Relaxed point defects in NiPAs (Cc)

Each is one defect in a periodic cell, named by the atoms that it adds and removes. Nearby atoms may have rearranged, and its site needn't be the most stable one. Unless it was free, the lattice is the bulk crystal's, which may come from another functional.

One Ni vacancy (As24Ni23P24), relaxed in r2SCAN:
71
Lattice="0 -11.5018 0 10.5092 0 5.1872 1.0967 5.7509 10.1848" pbc="T T T"
As 1.53 -9.195 0.817
As 1.549 -3.541 0.844
P 0.47 -6.406 1.676
P 0.418 -0.613 1.683
Ni 3.622 -7.262 2.636
Ni 3.569 -1.509 2.588
As 3.488 -5.103 3.431
As 3.45 0.651 3.399
As 6.791 -7.98 3.451
As 6.795 -2.23 3.455
P 2.342 -2.253 4.238
P 2.372 -7.999 4.268
P 5.679 -5.113 4.296
P 5.652 0.631 4.27
Ni 2.189 -4.242 5.125
Ni 2.194 1.51 5.13
Ni 8.834 -9.993 5.19
Ni 5.51 -7.11 5.16
Ni 8.869 -4.244 5.212
Ni 5.496 -1.361 5.156
As 2.063 -0.648 5.929
As 5.404 -9.268 5.975
As 2.095 -6.393 5.96
As 8.784 -6.408 6.022
As 5.406 -3.508 6.002
As 8.726 -0.646 6.015
P 7.604 -9.254 6.84
P 4.292 -6.371 6.823
P 0.949 -3.508 6.768
P 7.609 -3.501 6.845
P 4.255 -0.63 6.804
P 0.986 2.238 6.801
Ni 7.461 -7.264 7.72
Ni 4.125 -4.376 7.713
Ni 10.764 -4.401 7.731
Ni 7.417 -1.506 7.716
Ni 4.109 1.362 7.675
Ni 10.775 1.382 7.743
As 7.339 -5.108 8.54
As 7.344 0.647 8.545
As 4.023 3.511 8.512
As 10.685 -7.977 8.588
As 3.944 -2.199 8.56
As 10.659 -2.234 8.557
P 2.896 -5.121 9.349
P 2.936 0.565 9.342
P 9.539 -5.135 9.392
P 6.161 -2.237 9.367
P 9.547 0.628 9.401
P 6.223 3.501 9.371
Ni 6.027 -4.238 10.231
Ni 2.74 4.383 10.218
Ni 9.393 -7.12 10.296
Ni 9.388 -1.366 10.28
Ni 6.066 1.512 10.257
As 5.953 -6.393 11.067
As 9.267 -3.528 11.09
As 5.967 -0.642 11.086
As 9.296 2.225 11.116
P 8.151 -6.379 11.937
P 4.807 -3.48 11.886
P 8.162 -0.626 11.936
P 4.835 2.247 11.908
Ni 7.991 -4.387 12.811
Ni 11.27 -1.514 12.805
Ni 7.994 1.367 12.814
Ni 11.32 4.236 12.853
As 11.211 -5.108 13.664
As 11.248 0.618 13.69
P 10.084 -2.253 14.488
P 10.091 3.497 14.505
